Relaxed surfaces of IrSbSe (P213)

Miller indices refer to the conventional cell with roughly a = 6.2 Å. A slab's termination, or an adsorbate's site, needn't be the most stable one. Unless it was free, the lattice is the bulk crystal's, which may come from another functional.

A (100) slab with H added as an adsorbate (1 H, 8 Ir, 8 Sb and 8 Se atoms, net moment 0.6 μB), relaxed in r2SCAN+rVV10 with the first 16 atoms held:
25
Lattice="6.2068 0 0 0 6.2068 0 0 0 25.1724" pbc="T T F"
Sb 2.223 0.892 5.881
Se 0.723 3.942 5.984
Ir 6.181 6.162 6.769
Ir 2.946 3.129 6.917
Se 3.809 5.479 7.339
Sb 5.386 2.343 7.41
Se 2.341 2.301 9.048
Sb 0.772 5.389 9.029
Ir 3.123 0.004 9.741
Ir 0.01 3.038 9.804
Se 5.45 0.716 10.522
Sb 3.866 3.845 10.552
Sb 2.34 0.742 12.12
Se 0.757 3.82 12.15
Ir 3.084 3.107 12.932
Ir 6.197 6.141 12.868
Sb 5.425 2.276 13.619
Se 3.868 5.446 13.616
Se 2.336 2.346 15.283
Sb 0.745 5.436 15.31
Ir 6.191 3.008 15.908
Ir 3.123 0.047 15.951
Se 5.421 0.805 16.738
Sb 3.934 3.956 16.695
H 2.585 0.463 17.386

A (100) slab with H added as an adsorbate (1 H, 8 Ir, 8 Sb and 8 Se atoms, net moment 1 μB), relaxed in r2SCAN+rVV10 with the first 16 atoms held:
25
Lattice="6.2068 0 0 0 6.2068 0 0 0 25.1724" pbc="T T F"
Sb 2.223 0.892 5.881
Se 0.723 3.942 5.984
Ir 6.181 6.162 6.769
Ir 2.946 3.129 6.917
Se 3.809 5.479 7.339
Sb 5.386 2.343 7.41
Se 2.341 2.301 9.048
Sb 0.772 5.389 9.029
Ir 3.123 0.004 9.741
Ir 0.01 3.038 9.804
Se 5.45 0.716 10.522
Sb 3.866 3.845 10.552
Sb 2.34 0.742 12.12
Se 0.757 3.82 12.15
Ir 3.084 3.107 12.932
Ir 6.197 6.141 12.868
Sb 5.428 2.275 13.616
Se 3.866 5.435 13.612
Se 2.322 2.332 15.296
Sb 0.758 5.446 15.311
Ir 3.143 0.06 15.883
Ir 6.196 3.022 15.918
Sb 3.905 3.961 16.644
Se 5.4 0.827 16.734
H 3.442 3.439 18.21

A (100) slab (8 Ir, 8 Sb and 8 Se atoms), relaxed in HSE06+D4 with the first 16 atoms held:
24
Lattice="6.2068 0 0 0 6.2068 0 0 0 25.1724" pbc="T T F"
Sb 2.223 0.892 5.881
Se 0.723 3.942 5.984
Ir 6.181 6.162 6.769
Ir 2.946 3.129 6.917
Se 3.809 5.479 7.339
Sb 5.386 2.343 7.41
Se 2.341 2.301 9.048
Sb 0.772 5.389 9.029
Ir 3.123 0.004 9.741
Ir 0.01 3.038 9.804
Se 5.45 0.716 10.522
Sb 3.866 3.845 10.552
Sb 2.34 0.742 12.12
Se 0.757 3.82 12.15
Ir 3.084 3.107 12.932
Ir 6.197 6.141 12.868
Sb 5.436 2.285 13.607
Se 3.875 5.407 13.582
Sb 0.84 5.459 15.216
Se 2.408 2.395 15.284
Ir 3.271 0.053 15.693
Ir 0.049 3.071 15.84
Se 5.49 0.857 16.584
Sb 4.006 4.015 16.691

A (100) slab with H added as an adsorbate (1 H, 8 Ir, 8 Sb and 8 Se atoms, net moment 1 μB), relaxed in HSE06+D4 with the first 16 atoms held:
25
Lattice="6.2068 0 0 0 6.2068 0 0 0 25.1724" pbc="T T F"
Sb 2.223 0.892 5.881
Se 0.723 3.942 5.984
Ir 6.181 6.162 6.769
Ir 2.946 3.129 6.917
Se 3.809 5.479 7.339
Sb 5.386 2.343 7.41
Se 2.341 2.301 9.048
Sb 0.772 5.389 9.029
Ir 3.123 0.004 9.741
Ir 0.01 3.038 9.804
Se 5.45 0.716 10.522
Sb 3.866 3.845 10.552
Sb 2.34 0.742 12.12
Se 0.757 3.82 12.15
Ir 3.084 3.107 12.932
Ir 6.197 6.141 12.868
Sb 5.427 2.273 13.581
Se 3.875 5.45 13.575
Se 2.332 2.342 15.24
Sb 0.752 5.447 15.266
Ir 3.121 0.061 15.882
Ir 6.206 3.012 15.858
Sb 3.935 3.966 16.556
Se 5.414 0.812 16.655
H 2.587 0.451 17.32
